Relaxed surfaces of PaRu3B (Pm-3m)

Miller indices refer to the conventional cell with roughly a = 4.2 Å. A slab's termination, or an adsorbate's site, needn't be the most stable one. Unless it was free, the lattice is the bulk crystal's, which may come from another functional.

A (100) slab (4 B, 4 Pa and 12 Ru atoms), relaxed in r2SCAN with the first 10 atoms held:
20
Lattice="4.174 0 0 0 4.174 0 0 0 30.109" pbc="T T F"
Pa 0 0 11.924
Ru 2.087 2.087 11.924
Ru 2.087 0 14.011
Ru 0 2.087 14.011
B 2.087 2.087 14.011
Pa 0 0 16.098
Ru 2.087 2.087 16.098
Ru 2.087 0 18.185
Ru 0 2.087 18.185
B 2.087 2.087 18.185
Pa 0 0 7.822
Ru 2.087 2.087 7.821
Ru 2.087 0 9.823
Ru 0 2.087 9.823
B 2.087 2.087 9.826
Pa 0 0 20.344
Ru 2.087 2.087 20.267
Ru 2.087 0 22.183
Ru 0 2.087 22.183
B 2.087 2.087 22.496

A (111) slab (12 B, 12 Pa and 36 Ru atoms), relaxed in r2SCAN:
60
Lattice="5.9029 0 0 0 10.2242 0 0 0 29.9592" pbc="T T F"
B 0 0.007 7.791
Ru 1.386 0.806 9.05
Ru 4.517 0.806 9.05
Pa 0 3.473 9.015
Pa 2.951 8.495 9.041
Ru 2.951 3.534 9.097
Ru 1.568 5.884 9.091
Ru 4.335 5.884 9.091
Ru 0 8.615 9.057
B 0 6.773 10.033
B 2.951 1.747 10.051
Pa 0 0.003 11.315
Ru 2.951 0.017 11.338
Pa 2.951 5.113 11.348
Ru 1.48 2.567 11.365
Ru 4.423 2.567 11.365
Ru 0 5.113 11.395
Ru 1.462 7.653 11.368
Ru 4.441 7.653 11.368
B 2.951 8.525 12.533
B 0 3.403 12.57
Ru 0 1.702 13.775
Pa 2.951 1.707 13.776
Ru 1.473 4.259 13.793
Ru 4.43 4.259 13.793
Pa 0 6.815 13.789
Ru 2.951 6.828 13.784
Ru 1.482 9.369 13.768
Ru 4.421 9.369 13.768
B 2.951 5.124 14.989
B 0 10.212 14.97
Ru 1.478 0.853 16.166
Ru 4.425 0.853 16.166
Pa 0 3.406 16.183
Ru 2.951 3.41 16.184
Ru 1.47 5.967 16.191
Ru 4.433 5.967 16.191
Ru 0 8.509 16.176
Pa 2.951 8.521 16.17
B 2.951 1.709 17.389
B 0 6.812 17.426
Pa 0 -0.001 18.611
Ru 2.951 -0.001 18.564
Ru 1.472 2.545 18.594
Ru 4.431 2.545 18.594
Ru 0 5.095 18.621
Pa 2.951 5.109 18.644
Ru 1.489 7.684 18.592
Ru 4.414 7.684 18.592
B 0 3.365 19.908
B 2.951 8.563 19.927
Ru 0 1.579 20.862
Pa 2.951 1.639 20.944
Ru 1.565 4.306 20.909
Ru 4.338 4.306 20.909
Ru 2.951 6.721 20.903
Pa 0 6.841 20.918
Ru 1.383 9.452 20.868
Ru 4.519 9.452 20.868
B 2.951 5.105 22.168

A (110) slab (10 B, 10 Pa and 30 Ru atoms), relaxed in r2SCAN:
50
Lattice="5.9029 0 0 0 8.348 0 0 0 30.2574" pbc="T T F"
Ru 1.294 6.261 8.035
Ru 4.609 6.261 8.035
B 2.951 2.087 9.011
Pa 0 4.259 9.245
B 2.951 6.261 9.195
Pa 0 8.263 9.245
Ru 2.951 0.034 9.418
Ru 2.951 4.14 9.418
Ru 1.474 2.087 10.612
Ru 4.429 2.087 10.612
Ru 1.481 6.261 10.772
Ru 4.422 6.261 10.772
B 0 2.087 12.098
Ru 0 0.008 12.185
Pa 2.951 0.027 12.158
Pa 2.951 4.147 12.158
Ru 0 4.166 12.185
B 0 6.261 12.226
Ru 1.45 2.087 13.638
Ru 4.453 2.087 13.638
Ru 1.473 6.261 13.698
Ru 4.43 6.261 13.698
Pa 0 0 15.129
Ru 2.951 0 15.129
B 2.951 2.087 15.086
Pa 0 4.174 15.129
Ru 2.951 4.174 15.129
B 2.951 6.261 15.172
Ru 1.473 2.087 16.56
Ru 4.43 2.087 16.56
Ru 1.45 6.261 16.62
Ru 4.453 6.261 16.62
B 0 2.087 18.031
Ru 0 4.182 18.072
Pa 2.951 4.201 18.1
Ru 0 8.34 18.072
Pa 2.951 8.321 18.1
B 0 6.261 18.159
Ru 1.481 2.087 19.486
Ru 4.422 2.087 19.486
Ru 1.474 6.261 19.646
Ru 4.429 6.261 19.646
Ru 2.951 4.208 20.839
Ru 2.951 8.314 20.839
Pa 0 0.085 21.012
Pa 0 4.089 21.012
B 2.951 2.087 21.062
B 2.951 6.261 21.246
Ru 1.294 2.087 22.222
Ru 4.609 2.087 22.222

A (210) slab (12 B, 12 Pa and 36 Ru atoms), relaxed in r2SCAN:
60
Lattice="8.348 0 0 0 9.3334 0 0 0 26.7001" pbc="T T F"
Pa 0.103 6.183 7.906
Ru 7.234 4.308 8.134
Ru 2.282 1.099 8.193
B 2.135 8.359 8.482
B 6.252 8.412 8.603
Ru 1.507 3.569 8.746
Ru 0.007 8.479 8.865
Ru 4.191 8.414 8.96
Pa 4.144 1.794 9.602
Pa 8.252 1.915 9.72
Ru 2.072 6.638 9.699
Ru 6.247 6.607 9.752
B 6.202 4.445 10.084
B 2.133 4.665 10.371
Ru 6.263 0.067 10.527
Ru 2.088 0.014 10.639
Ru 4.191 4.704 10.637
Ru 8.285 4.687 10.615
Ru 2.045 2.833 11.486
Ru 6.194 2.835 11.497
Pa 4.176 7.453 11.49
Pa 8.319 7.451 11.518
Ru 8.313 0.932 12.435
Ru 4.155 0.973 12.411
B 6.234 0.961 12.444
Ru 2.032 5.561 12.393
Ru 6.245 5.556 12.386
B 2.061 0.978 12.479
Pa 4.131 3.752 13.312
Ru 2.056 8.387 13.348
Pa 8.305 3.715 13.388
Ru 6.23 8.414 13.352
B 6.235 6.488 14.221
Ru 2.071 1.91 14.314
Ru 6.206 1.906 14.308
B 2.06 6.506 14.256
Ru 4.139 6.535 14.265
Ru 8.329 6.493 14.289
Pa 0.002 0.013 15.21
Pa 4.145 0.015 15.182
Ru 2.02 4.632 15.203
Ru 6.219 4.634 15.214
Ru 0.017 2.763 16.063
Ru 4.111 2.78 16.085
Ru 6.262 7.453 16.061
Ru 2.089 7.399 16.173
B 6.307 2.801 16.329
B 2.028 3.021 16.616
Ru 2.073 0.86 16.949
Ru 6.246 0.829 17.002
Pa 4.078 5.552 16.981
Pa 8.318 5.672 17.098
Ru 0.017 8.386 17.74
Ru 4.181 8.321 17.835
Ru 5.681 3.897 17.954
B 2.078 8.388 18.097
B 6.309 8.441 18.218
Ru 6.456 6.368 18.507
Ru 3.06 3.159 18.566
Pa 4.277 1.284 18.794

A (310) slab (16 B, 16 Pa and 48 Ru atoms), relaxed in r2SCAN:
80
Lattice="8.348 0 0 0 13.1994 0 0 0 26.0595" pbc="T T F"
Ru 6.261 6.377 7.921
Ru 2.087 0.759 8.119
B 2.087 11.851 8.326
B 6.261 12.1 8.421
Pa 0.103 5.28 8.608
Pa 4.071 5.28 8.608
Ru 4.186 11.915 8.671
Ru 8.336 11.915 8.671
Ru 6.261 3.717 9.012
Ru 2.087 3.34 9.119
Ru 2.087 9.966 9.242
Ru 6.261 10.07 9.222
B 2.087 7.859 9.315
B 6.261 7.97 9.446
Pa -0.001 1.242 9.674
Pa 4.175 1.242 9.674
Ru 0.007 7.888 9.79
Ru 4.167 7.888 9.79
Ru 2.087 5.99 10.371
Ru 6.261 6.002 10.493
Ru 2.087 12.578 10.457
Ru 6.261 12.567 10.483
B 2.087 3.965 11.045
B 6.261 3.962 11.034
Pa 0.003 10.545 11.016
Pa 4.171 10.545 11.016
Ru 0.001 3.959 11.087
Ru 4.173 3.959 11.087
Ru 6.261 1.971 11.618
Ru 2.087 8.531 11.638
Ru 2.087 1.982 11.747
Ru 6.261 8.555 11.673
B 2.087 -0.001 12.435
Ru 4.178 0.027 12.386
Ru 8.344 0.027 12.386
Pa 4.178 6.636 12.365
Pa 8.344 6.636 12.365
B 6.261 0.051 12.483
Ru 2.087 4.611 13.039
Ru 6.261 4.629 13.02
Ru 2.087 11.21 13.035
Ru 6.261 11.229 13.025
B 2.087 9.189 13.576
B 6.261 9.24 13.624
Pa 0.004 2.603 13.695
Pa 4.17 2.603 13.695
Ru 0.004 9.213 13.674
Ru 4.17 9.213 13.674
Ru 6.261 7.257 14.313
Ru 2.087 0.685 14.387
Ru 6.261 0.708 14.422
Ru 2.087 7.268 14.441
B 2.087 5.278 15.026
Ru 4.175 5.281 14.972
B 6.261 5.275 15.015
Ru 8.347 5.281 14.972
Pa 4.177 11.894 15.044
Pa 8.345 11.894 15.044
Ru 2.087 3.237 15.567
Ru 2.087 9.872 15.577
Ru 6.261 9.861 15.603
Ru 6.261 3.249 15.689
Ru 4.181 1.352 16.27
Ru 8.341 1.352 16.27
Pa 0.001 7.997 16.386
Pa 4.173 7.997 16.386
B 2.087 1.269 16.613
B 6.261 1.381 16.744
Ru 2.087 12.369 16.837
Ru 6.261 12.473 16.818
Ru 6.261 5.9 16.941
Ru 2.087 5.522 17.047
Ru 0.012 10.524 17.389
Ru 4.162 10.524 17.389
Pa 4.277 3.96 17.451
Pa 8.245 3.96 17.451
B 2.087 10.339 17.639
B 6.261 10.588 17.734
Ru 6.261 8.481 17.94
Ru 2.087 2.863 18.139

A (221) slab (16 B, 16 Pa and 48 Ru atoms), relaxed in r2SCAN:
80
Lattice="5.9029 0 0 0 17.7088 0 0 0 26.6307" pbc="T T F"
Pa 2.951 16.464 8.042
Ru 0 16.652 8.05
B 0 0.985 8.283
B 2.951 9.823 8.485
Ru 1.653 5.228 8.627
Ru 4.249 5.228 8.627
Ru 1.371 14.3 8.611
Ru 4.532 14.3 8.611
Pa 2.951 2.977 9.146
Pa 0 11.83 9.238
Ru 0 2.807 9.282
Ru 2.951 11.756 9.279
B 0 4.878 9.739
Ru 1.494 0.506 9.806
Ru 4.409 0.506 9.806
B 2.951 13.759 9.785
Ru 1.526 9.479 9.876
Ru 4.377 9.479 9.876
Pa 2.951 6.883 10.368
Ru 0 6.839 10.529
Pa 0 15.745 10.568
Ru 2.951 15.706 10.664
B 0 8.823 11.131
B 2.951 0.004 11.219
Ru 1.466 4.418 11.241
Ru 4.437 4.418 11.241
Ru 1.482 13.283 11.296
Ru 4.421 13.283 11.296
Pa 0 1.963 11.899
Ru 2.951 1.964 11.917
Ru 0 10.811 11.942
Pa 2.951 10.818 11.9
B 2.951 3.939 12.609
Ru 1.473 8.334 12.552
Ru 4.43 8.334 12.552
Ru 1.489 17.216 12.647
Ru 4.414 17.216 12.647
B 0 12.763 12.67
Pa 0 5.932 13.232
Ru 2.951 5.916 13.271
Ru 0 14.744 13.36
Pa 2.951 14.728 13.398
Ru 1.463 3.444 13.984
Ru 4.44 3.444 13.984
B 2.951 7.897 13.961
B 0 16.721 14.022
Ru 1.479 12.326 14.078
Ru 4.424 12.326 14.078
Ru 0 0.988 14.714
Pa 2.951 0.988 14.731
Pa 0 9.842 14.73
Ru 2.951 9.849 14.689
Ru 1.469 7.377 15.335
Ru 4.434 7.377 15.335
B 0 2.947 15.412
Ru 1.485 16.242 15.39
Ru 4.418 16.242 15.39
B 2.951 11.837 15.5
Ru 0 4.954 15.966
Pa 2.951 4.916 16.063
Ru 2.951 13.821 16.102
Pa 0 13.778 16.262
Ru 1.458 2.446 16.825
Ru 4.445 2.446 16.825
B 0 6.902 16.846
Ru 1.426 11.182 16.754
Ru 4.477 11.182 16.754
B 2.951 15.782 16.892
Ru 2.951 0.144 17.349
Pa 2.951 8.831 17.393
Ru 0 8.905 17.352
Pa 0 17.683 17.485
Ru 1.58 6.361 18.019
Ru 4.323 6.361 18.019
Ru 1.298 15.432 18.004
Ru 4.605 15.432 18.004
B 0 10.837 18.146
B 2.951 1.967 18.348
Ru 2.951 4.008 18.58
Pa 0 4.197 18.588

A (211) slab (12 B, 12 Pa and 36 Ru atoms), relaxed in r2SCAN:
60
Lattice="5.9029 0 0 0 14.4592 0 0 0 25.7242" pbc="T T F"
Ru 1.466 0.146 8.03
Ru 4.437 0.146 8.03
B 0 13.176 8.368
Pa 0 2.251 8.628
B 0 6.088 8.642
Ru 2.951 2.312 8.788
Ru 2.951 9.321 8.818
Pa 0 9.741 8.892
Ru 1.354 4.805 9.529
Ru 4.549 4.805 9.529
Ru 1.401 12.076 9.527
Ru 4.502 12.076 9.527
Pa 2.951 7.19 10.05
B 2.951 10.856 10.174
Pa 2.951 0.018 10.346
B 2.951 3.666 10.254
Ru 0 7.25 10.28
Ru 0 14.429 10.367
Ru 1.48 2.413 11.212
Ru 4.423 2.413 11.212
Ru 1.477 9.65 11.18
Ru 4.426 9.65 11.18
B 0 1.2 12.024
Pa 0 4.829 11.972
Ru 2.951 4.86 11.955
B 0 8.448 12.037
Ru 2.951 12.01 12.004
Pa 0 12.067 11.983
Ru 1.487 7.239 12.825
Ru 4.416 7.239 12.825
Ru 1.465 14.45 12.899
Ru 4.438 14.45 12.899
B 2.951 6.03 13.7
Pa 2.951 9.622 13.741
Ru 0 9.679 13.72
B 2.951 13.241 13.687
Ru 0 2.369 13.769
Pa 2.951 2.401 13.752
Ru 1.472 4.817 14.513
Ru 4.431 4.817 14.513
Ru 1.475 12.039 14.545
Ru 4.428 12.039 14.545
Pa 0 7.211 15.378
Ru 2.951 7.26 15.357
Ru 2.951 14.439 15.445
B 0 3.564 15.47
B 0 10.833 15.551
Pa 0 0.04 15.674
Ru 1.598 2.425 16.195
Ru 4.305 2.425 16.195
Ru 1.551 9.613 16.197
Ru 4.352 9.613 16.197
Pa 2.951 11.948 16.832
Ru 0 4.918 16.936
Ru 0 12.368 16.907
B 2.951 1.141 17.082
Pa 2.951 4.979 17.096
B 2.951 8.513 17.356
Ru 1.485 7.084 17.695
Ru 4.417 7.084 17.695

A (100) slab (16 B, 16 Pa and 48 Ru atoms), relaxed in r2SCAN:
80
Lattice="5.9029 0 0 0 11.8059 0 0 0 32.1961" pbc="T T F"
Ru 2.951 1.221 7.555
Ru 0 1.73 7.555
Pa 2.951 3.371 8.134
Pa 0 11.387 8.134
B 0 3.028 9.366
B 2.951 11.729 9.366
B 2.951 5.937 9.635
B 0 8.82 9.635
Ru 1.476 1.476 9.933
Ru 4.427 1.476 9.933
Ru 1.465 4.456 9.99
Ru 4.438 4.456 9.99
Ru 1.476 7.379 10.038
Ru 4.427 7.379 10.038
Ru 1.487 10.301 9.99
Ru 4.416 10.301 9.99
Pa 0 0.007 11.937
Ru 2.951 0.047 11.892
Ru 0 2.905 11.892
Pa 2.951 2.945 11.937
Ru 2.951 5.914 11.948
Pa 0 5.957 11.928
Ru 0 8.843 11.948
Pa 2.951 8.8 11.928
B 0 2.957 13.942
B 2.951 11.8 13.942
Ru 1.476 1.476 14.03
Ru 4.427 1.476 14.03
Ru 1.474 4.43 14.039
Ru 4.428 4.43 14.039
B 2.951 5.9 14.013
B 0 8.857 14.013
Ru 1.477 10.328 14.039
Ru 4.426 10.328 14.039
Ru 1.476 7.379 14.062
Ru 4.427 7.379 14.062
Ru 2.951 0.007 16.079
Ru 0 2.945 16.079
Pa 2.951 2.96 16.087
Pa 0 5.894 16.109
Ru 2.951 5.91 16.117
Ru 0 8.848 16.117
Pa 2.951 8.863 16.109
Pa 0 11.797 16.087
Ru 1.476 1.476 18.134
Ru 4.427 1.476 18.134
B 0 2.954 18.183
Ru 1.477 4.425 18.157
Ru 4.426 4.425 18.157
Ru 1.476 7.379 18.166
Ru 4.427 7.379 18.166
Ru 1.474 10.332 18.157
Ru 4.428 10.332 18.157
B 2.951 11.803 18.183
B 2.951 5.897 18.254
B 0 8.86 18.254
Ru 2.951 0.011 20.248
Ru 0 2.941 20.248
Pa 0 0.054 20.268
Pa 2.951 2.897 20.268
Pa 0 5.91 20.259
Ru 2.951 5.95 20.304
Ru 0 8.808 20.304
Pa 2.951 8.848 20.259
Ru 1.476 1.476 22.158
Ru 4.427 1.476 22.158
Ru 1.487 4.398 22.206
Ru 4.416 4.398 22.206
Ru 1.465 10.359 22.206
Ru 4.438 10.359 22.206
Ru 1.476 7.379 22.263
Ru 4.427 7.379 22.263
B 2.951 0.034 22.561
B 0 2.917 22.561
B 2.951 5.826 22.83
B 0 8.931 22.83
Pa 0 5.484 24.062
Pa 2.951 9.274 24.062
Ru 2.951 7.124 24.641
Ru 0 7.633 24.641
